Relaxed point defects in Al7Ru5Zn (Cmmm)

Each is one defect in a periodic cell, named by the atoms that it adds and removes. Nearby atoms may have rearranged, and its site needn't be the most stable one. Unless it was free, the lattice is the bulk crystal's, which may come from another functional.

One Ru vacancy (Al56Ru39Zn8), relaxed in r2SCAN:
103
Lattice="8.5693 0 0 -12.8539 0 -8.5668 -19.2809 19.174 -12.8502" pbc="T T T"
Al -27.851 19.17 -21.408
Al -25.705 16.338 -19.276
Al -21.426 16.338 -19.275
Ru -27.85 17.673 -19.275
Ru -23.566 17.696 -19.275
Al -23.562 13.167 -17.135
Al -19.284 13.167 -17.135
Zn -25.706 14.761 -17.139
Zn -21.425 14.764 -17.132
Al -23.565 16.34 -17.136
Al -19.28 16.335 -17.133
Ru -25.707 17.669 -17.133
Ru -21.424 17.671 -17.134
Al -19.281 19.17 -17.143
Al -21.423 10.388 -14.992
Al -17.139 10.415 -14.992
Ru -19.28 11.685 -14.992
Ru -14.997 11.685 -14.992
Al -21.423 13.158 -14.992
Al -17.139 13.172 -14.992
Ru -19.285 14.698 -14.99
Ru -14.992 14.698 -14.994
Al -21.423 16.335 -14.992
Al -17.139 16.33 -14.992
Ru -19.281 17.674 -14.992
Ru -14.997 17.674 -14.992
Ru -19.273 7.447 -12.857
Ru -15.004 7.445 -12.857
Al -17.138 8.749 -12.863
Al -12.855 8.766 -12.852
Al -19.275 10.415 -12.853
Al -15.002 10.414 -12.854
Ru -17.139 11.72 -12.851
Ru -12.854 11.703 -12.851
Zn -12.852 14.764 -12.852
Al -14.997 16.335 -12.851
Ru -17.14 17.669 -12.851
Ru -12.853 17.671 -12.85
Al -14.993 13.167 -12.849
Al -10.715 13.167 -12.849
Zn -17.14 14.761 -12.844
Al -10.712 16.34 -12.847
Ru -12.853 4.474 -10.687
Ru -8.57 4.474 -10.73
Al -14.996 6.021 -10.709
Al -10.712 6.021 -10.709
Ru -12.854 7.499 -10.716
Ru -8.569 7.499 -10.701
Al -14.996 8.782 -10.709
Al -10.712 8.781 -10.709
Al -12.853 10.39 -10.703
Al -8.57 10.39 -10.714
Ru -14.996 11.676 -10.709
Ru -10.712 11.682 -10.709
Al -12.855 13.159 -10.712
Al -8.568 13.159 -10.705
Ru -14.996 14.697 -10.709
Ru -10.712 14.706 -10.709
Al -12.854 0.01 -8.569
Ru -10.721 1.524 -8.558
Ru -6.417 1.524 -8.557
Al -12.854 2.833 -8.618
Al -8.569 2.826 -8.569
Zn -10.652 4.409 -8.623
Zn -6.488 4.41 -8.623
Al -12.853 6.008 -8.604
Al -8.57 6.016 -8.571
Ru -10.719 7.447 -8.56
Ru -6.419 7.445 -8.56
Al -4.285 8.749 -8.554
Al -8.568 8.766 -8.565
Al -10.717 10.415 -8.564
Al -6.421 10.414 -8.563
Ru -8.569 11.703 -8.566
Ru -4.285 11.72 -8.566
Al -6.424 0.008 -6.424
Al -2.145 0.008 -6.426
Ru -8.569 1.482 -6.425
Ru -4.285 1.564 -6.425
Al -6.474 2.843 -6.425
Al -2.096 2.843 -6.426
Ru -8.569 4.478 -6.425
Al -6.464 6.011 -6.425
Al -2.105 6.011 -6.425
Ru -4.285 7.407 -6.425
Ru -8.569 7.501 -6.425
Al -6.411 8.771 -6.426
Al -2.158 8.771 -6.425
Al -4.285 0.01 -4.281
Ru -6.417 1.524 -4.292
Ru -2.152 1.524 -4.293
Al 0 2.826 -4.281
Al 0 6.016 -4.279
Al -4.285 2.833 -4.232
Zn -2.081 4.41 -4.227
Zn 2.083 4.409 -4.227
Al -4.285 6.008 -4.247
Ru 0.001 1.479 -2.159
Al -2.142 0 -2.142
Al 2.142 -0.002 -2.142
Ru 4.284 1.479 -2.124
Al -2.142 2.821 -2.142
Al 2.142 2.822 -2.142

One Zn vacancy (Al56Ru40Zn7), relaxed in r2SCAN:
103
Lattice="8.5693 0 0 -12.8539 0 -8.5668 -19.2809 19.174 -12.8502" pbc="T T T"
Al -21.422 16.322 -19.283
Ru -27.84 17.685 -19.269
Ru -23.573 17.686 -19.266
Al -21.422 19.167 -19.264
Al -25.707 16.31 -19.156
Al -23.634 13.217 -17.132
Al -19.212 13.217 -17.133
Ru -17.138 14.723 -17.132
Zn -21.423 14.764 -17.132
Al -23.655 16.289 -17.131
Al -19.19 16.289 -17.134
Ru -21.423 17.611 -17.132
Al -23.531 19.166 -17.131
Al -19.315 19.166 -17.134
Al -17.138 13.194 -15.064
Al -17.139 16.31 -15.109
Al -21.423 10.422 -14.999
Al -17.138 10.4 -14.986
Ru -19.285 11.696 -14.986
Ru -14.992 11.696 -14.986
Al -21.423 13.183 -14.982
Al -21.424 16.322 -14.982
Ru -19.273 17.686 -14.998
Ru -15.005 17.685 -14.995
Al -21.424 19.167 -15
Ru -19.296 14.718 -14.942
Ru -14.981 14.717 -14.94
Al -12.856 8.767 -12.854
Ru -17.138 11.73 -12.864
Zn -17.138 14.77 -12.887
Ru -17.139 17.648 -12.884
Ru -14.996 7.46 -12.849
Ru -10.711 7.474 -12.849
Al -17.136 8.767 -12.844
Al -14.996 10.426 -12.849
Al -10.711 10.423 -12.849
Ru -12.853 11.73 -12.834
Al -14.996 13.167 -12.849
Al -10.711 13.166 -12.849
Zn -12.853 14.77 -12.811
Al -14.996 16.335 -12.849
Al -10.711 16.335 -12.849
Ru -12.853 17.648 -12.814
Ru -15.011 14.717 -10.758
Ru -10.696 14.718 -10.756
Ru -12.845 4.467 -10.707
Ru -8.576 4.467 -10.713
Al -14.993 6.012 -10.709
Al -10.713 6.018 -10.711
Ru -12.853 7.495 -10.708
Ru -8.569 7.483 -10.708
Al -15 8.784 -10.706
Al -10.706 8.788 -10.703
Al -12.854 10.4 -10.712
Al -8.568 10.422 -10.699
Ru -15 11.696 -10.712
Ru -10.707 11.696 -10.712
Al -8.569 13.183 -10.716
Al -12.854 13.194 -10.634
Al -8.569 0.006 -8.566
Al -4.284 0.005 -8.566
Ru -10.711 1.507 -8.556
Ru -6.427 1.507 -8.575
Al -8.569 2.835 -8.566
Al -4.284 2.83 -8.566
Zn -10.716 4.411 -8.568
Zn -6.422 4.411 -8.563
Al -8.569 6.003 -8.566
Al -4.284 6.019 -8.566
Ru -10.71 7.459 -8.566
Ru -6.428 7.459 -8.566
Al -8.569 8.75 -8.566
Al -4.284 8.792 -8.566
Al -10.686 10.437 -8.565
Al -6.451 10.437 -8.566
Ru -4.284 11.648 -8.566
Ru -8.569 11.791 -8.566
Al -6.427 0.003 -6.439
Ru -8.562 1.481 -6.414
Ru -4.291 1.479 -6.414
Al -6.427 2.834 -6.423
Al -2.142 2.84 -6.421
Ru -8.562 4.467 -6.419
Ru -4.293 4.467 -6.424
Al -6.425 6.018 -6.421
Al -2.145 6.012 -6.423
Ru -8.569 7.483 -6.423
Ru -4.285 7.495 -6.424
Al -6.431 8.788 -6.429
Al -2.138 8.784 -6.426
Ru -2.142 1.514 -4.282
Ru 2.143 1.472 -4.282
Al -4.291 2.838 -4.284
Al 0.007 2.838 -4.281
Zn -2.142 4.414 -4.282
Zn 2.143 4.424 -4.282
Al -4.287 6.011 -4.286
Al 0.003 6.011 -4.279
Ru 0.007 1.479 -2.15
Ru 4.278 1.481 -2.15
Al 2.143 0.003 -2.125
Al -2.142 2.84 -2.143
Al 2.143 2.834 -2.141

One Al vacancy (Al55Ru40Zn8), relaxed in r2SCAN:
103
Lattice="8.5693 0 0 -12.8539 0 -8.5668 -19.2809 19.174 -12.8502" pbc="T T T"
Al -25.71 16.332 -19.273
Al -21.425 16.338 -19.28
Ru -27.855 17.684 -19.276
Ru -23.564 17.681 -19.275
Al -23.564 13.163 -17.135
Al -19.285 13.153 -17.134
Zn -21.422 14.759 -17.139
Zn -17.143 14.757 -17.13
Al -23.567 16.336 -17.134
Al -19.283 16.339 -17.135
Ru -21.425 17.672 -17.139
Ru -17.14 17.672 -17.13
Al -21.426 10.38 -14.996
Al -17.138 10.379 -15.005
Ru -19.282 11.676 -14.993
Ru -14.997 11.68 -14.992
Al -21.422 13.154 -14.99
Al -17.141 13.152 -14.988
Ru -19.276 14.7 -14.995
Ru -15 14.698 -14.992
Al -21.425 16.332 -14.996
Al -17.139 16.337 -14.989
Ru -19.28 17.682 -14.994
Ru -15.001 17.682 -14.994
Ru -19.282 7.438 -12.863
Al -17.139 8.742 -12.856
Al -14.996 10.403 -12.855
Ru -17.14 11.701 -12.852
Al -19.284 13.157 -12.854
Zn -12.855 14.759 -12.853
Al -19.283 16.336 -12.852
Al -14.998 16.335 -12.85
Ru -17.14 17.677 -12.851
Ru -12.856 17.656 -12.851
Ru -14.997 7.436 -12.839
Al -12.855 8.742 -12.846
Al -10.713 10.403 -12.847
Ru -12.855 11.703 -12.85
Al -14.995 13.158 -12.849
Zn -17.14 14.757 -12.849
Ru -12.807 4.465 -10.836
Ru -8.621 4.473 -10.757
Al -10.715 6.016 -10.714
Ru -12.861 7.471 -10.71
Ru -8.563 7.47 -10.71
Al -10.712 8.746 -10.705
Al -14.998 8.764 -10.726
Al -12.853 10.379 -10.698
Al -8.572 10.38 -10.705
Ru -14.997 11.677 -10.709
Ru -10.713 11.68 -10.71
Al -8.57 13.15 -10.711
Al -12.857 13.156 -10.714
Ru -15.004 14.7 -10.706
Ru -10.709 14.698 -10.711
Al -14.991 5.94 -10.597
Al -12.825 0.014 -8.567
Al -8.603 0.017 -8.569
Ru -6.428 1.423 -8.568
Ru -10.717 1.574 -8.568
Al -8.471 2.936 -8.567
Al -4.39 2.931 -8.568
Zn -10.74 4.427 -8.568
Al -8.478 5.929 -8.568
Zn -4.392 5.859 -8.568
Ru -10.704 7.4 -8.568
Ru -6.431 7.532 -8.568
Al -12.821 8.7 -8.568
Al -8.598 8.727 -8.567
Al -10.717 10.412 -8.568
Al -6.423 10.38 -8.568
Ru -12.853 11.725 -8.568
Ru -8.572 11.711 -8.567
Al -6.427 2.93 -6.546
Al -6.42 5.94 -6.538
Al -6.429 0.001 -6.41
Al -2.145 0.029 -6.426
Ru -8.559 1.518 -6.44
Ru -4.3 1.513 -6.438
Al -2.147 2.846 -6.412
Ru -8.617 4.472 -6.379
Al -2.144 6.015 -6.422
Ru -8.562 7.469 -6.426
Ru -4.292 7.473 -6.425
Al -2.142 8.745 -6.43
Al -6.429 8.765 -6.41
Ru -4.234 4.465 -6.299
Al -4.286 0.015 -4.284
Al -0.002 0.016 -4.285
Ru -6.428 1.523 -4.31
Ru -2.144 1.524 -4.259
Al -4.285 2.834 -4.28
Al -0.001 2.833 -4.288
Zn -6.429 4.415 -4.334
Al -4.285 6.024 -4.267
Al 0 6.023 -4.301
Zn -2.144 4.416 -4.235
Al -2.145 0.001 -2.159
Al 2.136 2.846 -2.157
Al 2.142 0.029 -2.143
Ru -0.016 1.511 -2.13
Ru 4.295 1.519 -2.129
Al -2.142 2.931 -2.023
